Relaxed point defects in SnCa2Se4Pb (Imm2)

Each is one defect in a periodic cell, named by the atoms that it adds and removes. Nearby atoms may have rearranged, and its site needn't be the most stable one. Unless it was free, the lattice is the bulk crystal's, which may come from another functional.

One interstitial Pb atom (Ca16Pb9Se32Sn8, charge +4), loosely relaxed in r2SCAN+rVV10:
65
Lattice="12.0028 0 0 3.0007 3.0003 -12.0075 6.0014 12.0012 0" pbc="T T T"
Ca 11.958 8.969 -10.658
Pb 15.045 12.174 -10.67
Ca 6.008 2.963 -10.557
Pb 9.034 6.019 -10.577
Se 15.012 9.057 -10.557
Se 9.026 3.047 -10.461
Ca 12.026 2.996 -10.524
Pb 15.005 5.937 -10.493
Se 6.012 5.973 -10.488
Se 12.022 6.001 -10.513
Ca 6.057 8.971 -10.527
Se 9.029 8.991 -10.51
Pb 9.03 11.994 -10.466
Se 12.048 11.959 -10.476
Se 3.015 2.985 -10.446
Se 18.027 11.982 -10.44
Sn 14.526 9.677 -8.086
Se 12.016 9.014 -7.668
Se 5.964 2.94 -7.589
Se 11.9 2.988 -7.568
Sn 9.077 3.125 -7.567
Ca 6.203 5.802 -7.605
Se 6.362 9.032 -7.602
Sn 3.136 2.784 -7.482
Ca 12.029 5.934 -7.546
Sn 9.053 8.993 -7.528
Ca 18.03 12.028 -7.495
Ca 11.943 12.053 -7.494
Se 9.093 6.06 -7.417
Se 9.004 11.84 -7.376
Se 14.997 12.178 -7.434
Se 14.934 5.502 -7.339
Pb 16.041 7.909 -6.491
Se 5.878 6.082 -4.595
Se 2.985 2.883 -4.454
Pb 5.997 3.004 -4.507
Se 8.986 2.999 -4.501
Pb 11.972 2.975 -4.496
Ca 8.968 5.979 -4.47
Se 11.981 6.012 -4.509
Se 9.042 8.973 -4.504
Pb 12.029 9.027 -4.506
Se 12.019 12.021 -4.509
Se 18 12.023 -4.515
Ca 9.009 11.96 -4.401
Ca 15.007 12.027 -4.403
Ca 14.906 5.761 -4.281
Se 14.985 9.019 -4.232
Pb 6.183 9.134 -4.245
Se 9.058 5.986 -1.562
Sn 11.922 6.049 -1.642
Se 12.025 8.977 -1.568
Se 6.009 2.97 -1.518
Ca 9.019 2.969 -1.493
Se 12.009 2.95 -1.457
Sn 5.945 6.001 -1.479
Ca 9.039 8.983 -1.455
Se 9.032 11.957 -1.481
Se 15.031 11.98 -1.467
Sn 12 12.065 -1.525
Ca 3.004 2.934 -1.443
Se 15.065 5.952 -1.424
Se 6.045 8.93 -1.425
Sn 17.996 12.051 -1.446
Ca 15.047 8.967 -1.347

One interstitial Pb atom (Ca16Pb9Se32Sn8, charge +2), relaxed in r2SCAN+rVV10:
65
Lattice="12.0028 0 0 3.0007 3.0003 -12.0075 6.0014 12.0012 0" pbc="T T T"
Ca 6.01 2.978 -10.553
Ca 6.069 8.987 -10.62
Ca 11.975 8.996 -10.647
Se 15.003 9.062 -10.622
Pb 15.011 12.152 -10.601
Se 3.016 3.006 -10.487
Se 9.018 3.044 -10.498
Ca 12.021 3.013 -10.523
Se 6.015 5.981 -10.522
Pb 9.03 6.04 -10.528
Se 12.024 6.011 -10.513
Pb 15.011 5.988 -10.503
Se 9.05 9.005 -10.513
Se 12.02 11.989 -10.485
Se 18.008 12.016 -10.462
Pb 9.014 12.015 -10.382
Sn 14.62 9.457 -8.061
Se 6.393 9.092 -7.808
Se 12.074 9.042 -7.707
Se 6.015 2.954 -7.612
Se 12.023 2.986 -7.583
Ca 6.17 5.812 -7.613
Sn 3.025 2.898 -7.468
Sn 9.047 3.07 -7.53
Ca 12.021 5.956 -7.545
Sn 9.056 9.003 -7.504
Ca 11.978 12.036 -7.516
Se 14.979 12.02 -7.464
Ca 18.041 12.009 -7.513
Se 14.968 5.709 -7.408
Se 9.061 5.932 -7.413
Se 9.027 11.879 -7.363
Pb 16.285 8.012 -6.291
Pb 6.014 2.966 -4.517
Se 9.003 2.97 -4.454
Pb 11.983 2.956 -4.516
Se 6.001 5.913 -4.514
Ca 8.974 5.949 -4.475
Se 11.982 5.973 -4.539
Pb 11.984 9.03 -4.511
Se 11.99 11.966 -4.547
Se 17.983 11.969 -4.546
Se 2.994 2.907 -4.444
Ca 14.93 5.797 -4.361
Se 8.967 8.967 -4.393
Ca 8.995 11.959 -4.415
Ca 14.98 12.004 -4.416
Se 14.815 9.07 -4.171
Pb 6.196 9.121 -4.146
Se 9.003 5.987 -1.552
Sn 11.966 6.036 -1.648
Ca 2.999 2.949 -1.471
Se 6.002 2.967 -1.507
Ca 9.009 2.98 -1.487
Se 12.002 2.974 -1.485
Sn 6.002 5.966 -1.506
Se 14.996 5.964 -1.498
Se 11.981 8.964 -1.543
Se 9.014 11.973 -1.477
Sn 11.998 12.037 -1.51
Se 15.019 12.004 -1.459
Se 6.01 8.964 -1.365
Ca 9.012 8.987 -1.424
Sn 17.985 12.064 -1.41
Ca 14.991 8.994 -1.349

One interstitial Pb atom (Ca16Pb9Se32Sn8, charge +3, atomic moments summing to 0.7 μB), loosely relaxed in r2SCAN+rVV10:
65
Lattice="12.0028 0 0 3.0007 3.0003 -12.0075 6.0014 12.0012 0" pbc="T T T"
Ca 11.969 8.987 -10.653
Ca 6.004 2.973 -10.553
Ca 6.063 8.981 -10.566
Se 15.009 9.062 -10.586
Pb 15.025 12.165 -10.645
Se 3.012 2.998 -10.47
Se 9.019 3.047 -10.477
Ca 12.021 3.007 -10.523
Se 6.011 5.979 -10.496
Pb 9.029 6.028 -10.549
Se 12.019 6.008 -10.51
Pb 15.005 5.963 -10.492
Se 9.04 8.998 -10.513
Se 12.032 11.977 -10.487
Se 18.016 12 -10.453
Pb 9.022 12.001 -10.438
Sn 14.569 9.574 -8.072
Se 12.038 9.04 -7.687
Se 6.387 9.071 -7.7
Se 5.959 2.951 -7.597
Se 11.939 2.989 -7.577
Ca 6.18 5.81 -7.598
Sn 3.085 2.839 -7.482
Sn 9.072 3.105 -7.549
Ca 12.017 5.947 -7.541
Sn 9.056 9.001 -7.521
Ca 18.037 12.022 -7.505
Ca 11.957 12.05 -7.51
Se 14.98 12.108 -7.453
Se 14.934 5.6 -7.376
Se 9.071 5.992 -7.407
Se 9.016 11.853 -7.376
Pb 16.144 7.956 -6.398
Pb 6.012 2.982 -4.509
Se 9.003 2.981 -4.473
Pb 11.987 2.964 -4.506
Se 5.954 5.983 -4.533
Ca 8.975 5.96 -4.466
Se 11.985 5.987 -4.517
Se 8.999 8.969 -4.451
Pb 12.01 9.027 -4.507
Se 12.006 11.986 -4.528
Se 17.995 11.989 -4.53
Se 2.995 2.894 -4.44
Ca 9.005 11.96 -4.41
Ca 14.995 12.012 -4.406
Ca 14.928 5.774 -4.313
Se 14.893 9.047 -4.196
Pb 6.181 9.11 -4.229
Se 9.05 5.987 -1.555
Sn 11.937 6.043 -1.642
Se 12.005 8.974 -1.556
Se 6.009 2.97 -1.509
Ca 9.019 2.978 -1.487
Se 12.009 2.964 -1.472
Sn 5.972 5.985 -1.496
Se 15.054 5.955 -1.454
Se 9.03 11.963 -1.479
Sn 11.998 12.05 -1.522
Se 15.031 11.996 -1.461
Ca 3.005 2.938 -1.449
Se 6.032 8.948 -1.42
Ca 9.028 8.984 -1.446
Ca 15.025 8.982 -1.351
Sn 17.99 12.053 -1.44

One interstitial Pb atom (Ca16Pb9Se32Sn8, charge +1, atomic moments summing to 0.6 μB), loosely relaxed in r2SCAN+rVV10:
65
Lattice="12.0028 0 0 3.0007 3.0003 -12.0075 6.0014 12.0012 0" pbc="T T T"
Se 15.05 8.887 -10.817
Ca 6.064 8.955 -10.614
Ca 12.007 8.984 -10.616
Pb 14.985 12.07 -10.556
Se 3.019 2.943 -10.489
Ca 6.012 2.97 -10.526
Se 9.018 2.984 -10.476
Ca 12.022 2.986 -10.509
Pb 15.027 5.941 -10.528
Se 6.029 5.96 -10.511
Pb 9.033 6.003 -10.505
Se 12.03 5.996 -10.522
Se 9.062 8.965 -10.498
Se 11.997 11.988 -10.477
Pb 9.006 11.977 -10.4
Se 17.995 11.983 -10.438
Sn 14.552 9.746 -8.254
Se 6.366 9.071 -7.789
Se 6.021 2.99 -7.592
Se 12.03 2.985 -7.596
Ca 6.13 5.897 -7.562
Ca 12.033 5.969 -7.571
Se 12.053 9.034 -7.645
Sn 3.02 2.883 -7.489
Sn 9.036 3.096 -7.503
Se 14.972 5.707 -7.459
Sn 9.072 8.991 -7.504
Ca 18.035 12.008 -7.49
Ca 11.998 12.056 -7.497
Se 9.052 6.024 -7.408
Se 9.036 11.92 -7.366
Se 15.019 12.257 -7.268
Pb 16.033 8.154 -6.48
Se 12.013 5.977 -4.635
Pb 6.025 2.981 -4.505
Pb 12.002 2.968 -4.539
Se 6.016 5.945 -4.517
Ca 9.005 5.971 -4.464
Pb 11.987 9.007 -4.494
Se 11.981 11.973 -4.527
Se 17.995 11.957 -4.523
Se 3.008 2.931 -4.437
Se 9.015 3.005 -4.413
Ca 14.983 5.853 -4.397
Se 8.952 8.975 -4.377
Ca 8.993 11.966 -4.411
Ca 14.983 12.021 -4.355
Pb 6.124 9.027 -4.247
Se 14.807 9.087 -4.116
Sn 12.004 5.98 -1.64
Ca 3.01 2.946 -1.473
Se 6.011 2.944 -1.493
Se 12.016 2.927 -1.522
Ca 9.022 2.98 -1.476
Sn 6.027 5.945 -1.51
Se 9.025 5.983 -1.529
Se 15.033 5.953 -1.507
Se 11.974 8.94 -1.487
Se 9.019 11.964 -1.463
Sn 12.004 12.003 -1.489
Se 6.002 8.93 -1.406
Ca 9 8.975 -1.421
Se 15.022 11.998 -1.424
Sn 17.999 12.008 -1.446
Ca 14.988 8.976 -1.318

One interstitial Sn atom (Ca16Pb8Se32Sn9, charge +4), loosely relaxed in r2SCAN+rVV10:
65
Lattice="12.0028 0 0 3.0007 3.0003 -12.0075 6.0014 12.0012 0" pbc="T T T"
Ca 6.006 2.955 -10.567
Pb 9.036 6.007 -10.579
Ca 11.958 8.975 -10.645
Pb 15.032 12.143 -10.642
Se 3.014 2.994 -10.458
Se 9.026 3.033 -10.474
Ca 12.026 2.992 -10.529
Se 6.012 5.97 -10.527
Se 12.023 5.998 -10.514
Pb 15.006 5.952 -10.521
Ca 6.033 8.962 -10.528
Se 9.007 8.996 -10.545
Se 15.006 9.042 -10.524
Se 12.039 11.959 -10.485
Pb 9.029 12.011 -10.434
Se 18.023 11.971 -10.447
Sn 14.565 9.554 -8.017
Ca 6.222 5.764 -7.673
Se 12.013 9.001 -7.658
Se 5.98 2.923 -7.604
Se 11.967 2.993 -7.574
Sn 9.067 3.093 -7.551
Se 6.29 8.978 -7.572
Sn 3.079 2.813 -7.468
Ca 12.033 5.943 -7.549
Sn 9.051 8.982 -7.476
Ca 11.952 12.036 -7.514
Ca 18.03 12.034 -7.502
Se 9.095 6.024 -7.416
Se 8.999 11.871 -7.372
Se 15.004 12.101 -7.441
Se 15.006 5.645 -7.32
Sn 16.124 7.885 -6.419
Se 5.785 6.186 -4.744
Pb 5.979 3.005 -4.529
Se 8.976 3.012 -4.483
Pb 11.963 2.977 -4.505
Ca 8.957 5.981 -4.476
Se 11.962 6.024 -4.509
Se 9.069 8.983 -4.506
Pb 12.027 9.028 -4.5
Se 17.998 12.043 -4.535
Se 12.027 12.052 -4.534
Se 2.978 2.899 -4.45
Ca 9.017 11.984 -4.411
Ca 15.009 12.048 -4.415
Ca 14.868 5.755 -4.264
Se 15.042 8.98 -4.304
Pb 6.212 9.188 -4.186
Se 9.033 5.993 -1.559
Sn 11.925 6.036 -1.62
Se 12.042 8.976 -1.566
Ca 3.005 2.929 -1.458
Se 6.005 2.972 -1.522
Ca 9.01 2.976 -1.49
Se 12.003 2.971 -1.467
Se 9.029 11.951 -1.489
Se 15.03 11.971 -1.479
Sn 12.009 12.053 -1.513
Sn 5.953 5.997 -1.428
Se 15.036 5.958 -1.416
Se 6.048 8.95 -1.389
Ca 9.051 8.98 -1.44
Ca 15.052 8.965 -1.36
Sn 17.998 12.057 -1.419

One interstitial Sn atom (Ca16Pb8Se32Sn9, charge +2), relaxed in r2SCAN+rVV10:
65
Lattice="12.0028 0 0 3.0007 3.0003 -12.0075 6.0014 12.0012 0" pbc="T T T"
Ca 6.079 8.985 -10.62
Ca 11.982 8.995 -10.636
Se 15.015 9.055 -10.577
Pb 15.011 12.148 -10.606
Se 3.019 3.003 -10.489
Ca 6.014 2.985 -10.548
Se 9.023 3.041 -10.495
Ca 12.024 3.008 -10.526
Se 6.019 5.983 -10.516
Pb 9.029 6.038 -10.525
Se 12.027 6.008 -10.509
Pb 15.018 5.984 -10.51
Se 9.055 9.002 -10.504
Se 12.022 11.991 -10.487
Se 18.009 12.009 -10.47
Pb 9.014 12.017 -10.405
Sn 14.627 9.459 -8.024
Se 6.376 9.075 -7.798
Se 12.081 9.044 -7.692
Se 6.022 2.973 -7.608
Se 12.03 2.992 -7.584
Ca 6.154 5.856 -7.585
Sn 3.027 2.918 -7.469
Sn 9.041 3.086 -7.532
Ca 12.024 5.958 -7.537
Sn 9.05 9.011 -7.51
Se 14.984 12.021 -7.462
Ca 18.044 12.013 -7.518
Ca 11.974 12.05 -7.517
Se 14.989 5.777 -7.39
Se 9.062 5.942 -7.407
Se 9.02 11.907 -7.37
Sn 16.258 8.053 -6.302
Se 17.977 11.956 -4.553
Pb 11.985 2.945 -4.517
Pb 6.017 2.971 -4.511
Se 9.005 2.963 -4.455
Se 6.007 5.911 -4.493
Ca 8.978 5.941 -4.466
Se 11.988 5.968 -4.523
Pb 11.956 9.029 -4.509
Se 11.988 11.962 -4.548
Se 2.994 2.914 -4.448
Ca 14.952 5.816 -4.364
Se 8.954 8.962 -4.406
Ca 8.987 11.96 -4.418
Ca 14.978 11.999 -4.419
Se 14.799 9.034 -4.218
Pb 6.169 9.081 -4.196
Sn 11.974 6.028 -1.64
Ca 3 2.948 -1.47
Se 6.004 2.954 -1.503
Ca 9.01 2.973 -1.488
Se 12.002 2.962 -1.484
Sn 6.01 5.962 -1.508
Se 9.008 5.982 -1.543
Se 14.997 5.962 -1.498
Se 11.981 8.952 -1.544
Se 9.013 11.97 -1.478
Sn 11.997 12.034 -1.511
Se 15.017 11.991 -1.467
Se 6.002 8.947 -1.384
Ca 9.005 8.984 -1.432
Ca 14.988 8.984 -1.367
Sn 17.988 12.049 -1.424

One interstitial Sn atom (Ca16Pb8Se32Sn9, charge +3, atomic moments summing to 0.7 μB), loosely relaxed in r2SCAN+rVV10:
65
Lattice="12.0028 0 0 3.0007 3.0003 -12.0075 6.0014 12.0012 0" pbc="T T T"
Ca 6.012 2.974 -10.555
Pb 9.032 6.022 -10.552
Ca 6.06 8.977 -10.576
Ca 11.971 8.987 -10.642
Se 15.012 9.052 -10.551
Pb 15.022 12.152 -10.632
Se 3.019 3 -10.473
Se 9.027 3.04 -10.483
Ca 12.028 3.002 -10.525
Se 6.017 5.98 -10.508
Se 12.026 6.006 -10.507
Pb 15.013 5.967 -10.511
Se 9.034 9.001 -10.515
Se 12.032 11.977 -10.488
Se 18.017 11.991 -10.457
Pb 9.022 12.014 -10.438
Sn 14.589 9.532 -8.032
Se 6.352 9.031 -7.693
Se 12.05 9.033 -7.673
Se 6.022 2.961 -7.604
Se 12.02 2.992 -7.575
Ca 6.18 5.828 -7.605
Sn 3.042 2.872 -7.468
Sn 9.041 3.1 -7.541
Ca 12.035 5.95 -7.538
Sn 9.055 9 -7.532
Ca 18.044 12.024 -7.509
Ca 11.969 12.055 -7.514
Se 14.999 12.07 -7.451
Se 9.081 5.984 -7.411
Se 9.016 11.893 -7.38
Se 15.009 5.722 -7.338
Sn 16.164 8 -6.363
Se 5.923 6.007 -4.562
Pb 6.001 2.99 -4.519
Se 8.989 2.98 -4.469
Pb 11.97 2.958 -4.512
Ca 8.959 5.957 -4.469
Se 11.977 5.986 -4.51
Se 8.987 8.968 -4.451
Pb 11.971 9.03 -4.507
Se 12.007 11.993 -4.539
Se 17.989 11.984 -4.54
Se 2.984 2.899 -4.446
Ca 9.004 11.962 -4.414
Ca 14.99 12.017 -4.412
Ca 14.919 5.781 -4.306
Se 14.883 8.997 -4.249
Pb 6.177 9.112 -4.228
Sn 11.958 6.03 -1.633
Se 12.008 8.963 -1.556
Ca 3.002 2.938 -1.457
Se 6.004 2.964 -1.511
Ca 9.01 2.97 -1.488
Se 12.003 2.964 -1.47
Sn 5.991 5.98 -1.504
Se 9.014 5.983 -1.549
Se 15.011 5.955 -1.455
Se 9.021 11.963 -1.482
Sn 12.003 12.041 -1.516
Se 15.022 11.977 -1.469
Se 6.022 8.945 -1.419
Ca 9.022 8.982 -1.445
Ca 15.019 8.969 -1.36
Sn 17.996 12.048 -1.427

One interstitial Sn atom (Ca16Pb8Se32Sn9, charge +1, atomic moments summing to 0.6 μB), loosely relaxed in r2SCAN+rVV10:
65
Lattice="12.0028 0 0 3.0007 3.0003 -12.0075 6.0014 12.0012 0" pbc="T T T"
Se 15.056 8.896 -10.782
Ca 6.074 8.959 -10.625
Ca 12.011 8.982 -10.607
Pb 14.99 12.064 -10.551
Se 3.022 2.945 -10.492
Ca 6.015 2.975 -10.525
Se 9.021 2.983 -10.477
Ca 12.025 2.986 -10.515
Pb 15.031 5.943 -10.535
Se 6.031 5.964 -10.505
Pb 9.033 6.006 -10.502
Se 12.033 5.994 -10.518
Se 9.065 8.966 -10.485
Se 12.002 11.986 -10.476
Se 17.998 11.985 -10.454
Pb 9.005 11.981 -10.418
Sn 14.554 9.706 -8.192
Se 6.33 9.072 -7.799
Se 6.028 3.003 -7.589
Se 12.036 2.993 -7.597
Ca 12.029 5.973 -7.56
Se 12.034 9.029 -7.631
Sn 3.018 2.91 -7.493
Sn 9.029 3.103 -7.503
Ca 6.112 5.929 -7.532
Sn 9.05 9.001 -7.512
Ca 18.035 12.018 -7.498
Ca 11.993 12.061 -7.498
Se 14.985 5.785 -7.443
Se 9.047 6.029 -7.398
Se 9.027 11.953 -7.37
Se 15.022 12.246 -7.287
Sn 16.052 8.171 -6.46
Se 12.021 5.972 -4.62
Pb 6.03 2.968 -4.501
Pb 12.006 2.962 -4.539
Se 6.038 5.919 -4.479
Ca 9.017 5.964 -4.453
Pb 11.959 9 -4.491
Se 17.99 11.946 -4.531
Se 11.98 11.963 -4.53
Se 3.011 2.936 -4.442
Se 9.018 2.996 -4.416
Ca 15.006 5.872 -4.404
Se 8.939 8.969 -4.387
Ca 8.988 11.964 -4.413
Ca 14.982 12.018 -4.372
Pb 6.101 8.993 -4.285
Se 14.79 9.065 -4.17
Sn 12.015 5.973 -1.629
Ca 3.012 2.946 -1.474
Se 6.013 2.938 -1.489
Se 12.018 2.925 -1.52
Ca 9.023 2.976 -1.476
Sn 6.04 5.938 -1.509
Se 9.031 5.979 -1.519
Se 15.035 5.952 -1.512
Se 11.976 8.936 -1.483
Se 9.018 11.963 -1.464
Sn 12.003 11.997 -1.49
Sn 18.002 11.996 -1.458
Se 5.996 8.925 -1.416
Ca 8.995 8.973 -1.428
Se 15.02 11.989 -1.438
Ca 14.985 8.971 -1.345

Se in place of one Ca atom (Ca15Pb8Se33Sn8, charge +2), relaxed in r2SCAN+rVV10:
64
Lattice="12.0028 0 0 3.0007 3.0003 -12.0075 6.0014 12.0012 0" pbc="T T T"
Se 9 8.996 -10.686
Pb 15.061 6 -10.562
Ca 12.007 8.987 -10.562
Se 3.018 2.987 -10.475
Ca 6.011 3.015 -10.529
Se 9.004 3.015 -10.477
Ca 12.008 3.019 -10.544
Se 5.979 5.997 -10.543
Pb 8.924 5.974 -10.501
Se 11.993 6.003 -10.503
Ca 5.997 8.979 -10.514
Se 15.005 9.02 -10.485
Pb 9.003 12.013 -10.514
Se 11.999 11.977 -10.543
Pb 15 12.019 -10.504
Se 18.002 12.029 -10.526
Se 6.068 2.736 -7.609
Se 12.08 3.087 -7.584
Ca 11.791 6.013 -7.554
Se 12.041 8.936 -7.606
Se 5.992 9.26 -7.605
Sn 3.064 2.937 -7.535
Sn 8.918 3.04 -7.52
Sn 15.121 9.091 -7.51
Ca 11.991 11.862 -7.547
Ca 18.015 12.132 -7.54
Se 8.878 5.991 -7.378
Sn 8.888 8.897 -7.439
Se 14.98 11.898 -7.403
Se 9.016 12.119 -7.405
Se 15.302 6.02 -7.327
Se 5.624 5.965 -7.06
Se 5.933 5.987 -4.65
Pb 5.996 2.909 -4.573
Se 11.999 6.006 -4.584
Se 8.986 8.987 -4.566
Pb 5.978 9.076 -4.575
Se 2.997 3.011 -4.494
Se 8.984 2.988 -4.478
Pb 12.005 3.02 -4.535
Ca 9.026 5.97 -4.464
Pb 12.014 8.997 -4.544
Se 15.001 8.991 -4.488
Ca 8.997 12.025 -4.463
Se 11.995 11.987 -4.516
Ca 14.993 11.998 -4.453
Se 17.997 12.009 -4.509
Ca 14.928 5.999 -4.372
Ca 2.997 2.985 -1.483
Se 5.994 2.999 -1.525
Ca 8.989 2.997 -1.482
Se 11.995 3.016 -1.505
Se 9.004 5.999 -1.521
Se 15.005 6.005 -1.47
Se 6.003 9.033 -1.538
Ca 8.994 8.996 -1.494
Se 11.993 8.988 -1.529
Ca 15.003 9.018 -1.481
Se 9.002 11.979 -1.514
Sn 11.994 11.999 -1.489
Se 15.007 12.005 -1.503
Sn 17.994 11.998 -1.485
Sn 5.972 5.987 -1.432
Sn 11.985 6.023 -1.438

Se in place of one Ca atom (Ca15Pb8Se33Sn8, charge -2), relaxed in r2SCAN+rVV10:
64
Lattice="12.0028 0 0 3.0007 3.0003 -12.0075 6.0014 12.0012 0" pbc="T T T"
Se 6.039 6.033 -10.708
Se 3.015 2.991 -10.553
Se 9.013 3.019 -10.518
Ca 12.016 3.029 -10.54
Ca 6.008 3.076 -10.505
Se 12.013 5.998 -10.529
Ca 6.03 8.964 -10.548
Ca 12.024 8.973 -10.524
Se 15.04 9.028 -10.53
Pb 9.027 11.975 -10.483
Se 12.026 11.983 -10.51
Pb 15.023 12.035 -10.487
Se 18.028 12.027 -10.529
Pb 8.943 6.022 -10.419
Pb 15.108 6.009 -10.402
Se 9.022 9.001 -10.402
Se 6.101 2.746 -7.62
Se 11.945 3.039 -7.611
Se 11.939 8.967 -7.602
Se 5.947 9.107 -7.626
Sn 15.144 9.268 -7.559
Sn 3.097 2.9 -7.535
Sn 9.014 3.09 -7.513
Ca 11.772 5.981 -7.545
Sn 8.943 8.94 -7.529
Ca 12.018 11.889 -7.516
Ca 18.037 12.041 -7.526
Se 4.537 5.178 -7.424
Se 8.919 5.97 -7.378
Se 14.542 6.561 -7.383
Se 9.045 11.835 -7.38
Se 15.028 12.199 -7.387
Pb 6.025 3.041 -4.605
Ca 15.118 5.978 -4.599
Pb 6.053 8.975 -4.613
Pb 12.048 8.983 -4.561
Se 18.034 12.002 -4.557
Se 3.012 2.956 -4.472
Pb 12.018 3 -4.526
Ca 9.014 6.012 -4.458
Se 12.023 5.99 -4.532
Ca 9.034 11.963 -4.451
Se 12.032 12.004 -4.535
Ca 15.032 12.023 -4.454
Se 9.024 3.01 -4.417
Se 9.053 8.991 -4.363
Se 15.062 9.043 -4.432
Se 6.074 6.023 -4.312
Sn 6.036 6.007 -1.565
Se 15.024 6.026 -1.558
Ca 3.03 3.018 -1.55
Se 6.033 2.99 -1.529
Ca 9.016 3.014 -1.466
Se 12.014 3.012 -1.47
Se 9.037 6.002 -1.472
Sn 12.048 6.002 -1.523
Se 6.028 9.018 -1.495
Ca 9.031 8.997 -1.452
Se 12.037 9.008 -1.493
Ca 15.038 9.004 -1.498
Se 9.025 11.991 -1.486
Sn 12.023 12.03 -1.502
Se 15.026 12.013 -1.49
Sn 18.038 11.998 -1.487

Se in place of one Ca atom (Ca15Pb8Se33Sn8, charge -4), loosely relaxed in r2SCAN+rVV10:
64
Lattice="12.0028 0 0 3.0007 3.0003 -12.0075 6.0014 12.0012 0" pbc="T T T"
Se 5.959 5.998 -10.659
Se 3.036 3.046 -10.605
Ca 6.019 3.035 -10.595
Se 9.023 3.022 -10.572
Ca 12.024 3.017 -10.571
Se 11.935 5.977 -10.607
Se 12.009 11.883 -10.572
Pb 14.995 6.051 -10.46
Ca 5.985 8.949 -10.518
Ca 11.979 8.935 -10.524
Se 15.003 9.04 -10.549
Pb 14.997 12.032 -10.466
Se 18.016 12.016 -10.55
Pb 8.877 6.02 -10.433
Pb 9.022 12.046 -10.381
Se 8.964 9.024 -10.24
Se 6.129 2.39 -7.87
Se 11.936 3.005 -7.69
Sn 8.965 3.032 -7.56
Ca 11.683 5.935 -7.586
Se 14.392 6.3 -7.623
Se 11.754 8.886 -7.609
Sn 15.047 9.031 -7.578
Se 5.831 9.118 -7.634
Sn 3.496 3.536 -7.503
Sn 8.873 8.965 -7.459
Ca 12.003 11.701 -7.522
Ca 18.023 12.044 -7.543
Se 9.007 11.907 -7.382
Se 15.038 12.035 -7.412
Se 8.868 5.925 -7.343
Se 5.262 5.339 -6.745
Pb 6.038 3.329 -4.962
Pb 12.065 3.021 -4.659
Ca 15.262 6.013 -4.737
Se 12.067 5.991 -4.554
Pb 6.065 8.993 -4.602
Se 12.046 11.988 -4.557
Se 18.036 12.005 -4.585
Se 9.063 3.015 -4.458
Pb 12.041 9.013 -4.548
Ca 9.054 12.022 -4.499
Ca 15.033 12.028 -4.506
Se 3.053 2.994 -4.444
Ca 9.065 6.013 -4.436
Se 15.08 9.018 -4.445
Se 9.081 9.018 -4.314
Se 6.199 6.132 -3.906
Se 12.014 3.034 -1.584
Sn 12.089 5.99 -1.59
Sn 12.035 12.09 -1.576
Ca 3.039 3.047 -1.541
Se 6.026 3.021 -1.491
Ca 8.996 3.014 -1.526
Se 15.07 6.033 -1.522
Ca 9.041 8.986 -1.454
Se 12.057 9.022 -1.502
Ca 15.057 8.99 -1.504
Se 6.038 9.072 -1.455
Se 9.033 12.001 -1.534
Se 15.033 12.007 -1.535
Sn 18.044 12.036 -1.496
Se 9.116 5.988 -1.446
Sn 6.091 6.023 -1.314

Se in place of one Ca atom (Ca15Pb8Se33Sn8, charge +1, atomic moments summing to 0.7 μB), relaxed in r2SCAN+rVV10:
64
Lattice="12.0028 0 0 3.0007 3.0003 -12.0075 6.0014 12.0012 0" pbc="T T T"
Se 9 8.996 -10.681
Ca 12.011 8.982 -10.562
Se 3.013 2.993 -10.495
Ca 6.005 3.01 -10.522
Se 9 3.004 -10.488
Ca 12.007 3.018 -10.543
Se 5.978 5.997 -10.539
Pb 8.922 5.97 -10.481
Se 11.989 6 -10.51
Pb 15.058 5.999 -10.547
Ca 5.992 8.983 -10.511
Se 15.006 9.013 -10.507
Pb 9.002 12.018 -10.509
Se 11.999 11.967 -10.55
Pb 14.999 12.017 -10.502
Se 18.003 12.031 -10.534
Se 6.055 2.707 -7.62
Se 12.075 3.088 -7.598
Ca 11.788 6.006 -7.562
Se 12.025 8.919 -7.617
Se 6.001 9.284 -7.614
Sn 3.071 2.925 -7.525
Sn 8.897 3.019 -7.513
Sn 8.902 8.953 -7.452
Sn 15.116 9.1 -7.507
Ca 11.998 11.851 -7.547
Ca 18.016 12.143 -7.543
Se 8.874 6.001 -7.381
Se 9.015 12.045 -7.405
Se 14.997 11.96 -7.402
Se 15.306 6.015 -7.32
Se 5.657 5.982 -7.06
Pb 5.994 2.916 -4.588
Se 5.942 5.997 -4.635
Se 12.002 6.003 -4.607
Pb 12.011 8.994 -4.551
Pb 5.979 9.079 -4.587
Se 2.995 3.008 -4.459
Se 8.987 2.996 -4.453
Pb 11.998 3.012 -4.548
Ca 9.025 5.974 -4.473
Se 8.989 8.988 -4.541
Se 15.001 9.002 -4.463
Ca 8.995 12.017 -4.463
Se 11.994 11.985 -4.532
Ca 14.995 12.01 -4.452
Se 17.997 12.016 -4.535
Ca 14.937 6.001 -4.381
Ca 2.997 2.987 -1.476
Se 5.991 3.005 -1.515
Ca 8.984 2.997 -1.482
Se 11.989 3.009 -1.49
Se 9.005 6 -1.518
Se 15.01 6.009 -1.466
Se 5.999 9.006 -1.529
Ca 8.992 8.997 -1.497
Se 11.991 8.996 -1.522
Ca 15.002 9.019 -1.48
Se 9.004 11.983 -1.505
Sn 11.99 12 -1.486
Se 15.006 12.006 -1.497
Sn 18 11.991 -1.489
Sn 5.977 5.985 -1.434
Sn 11.988 6.016 -1.445
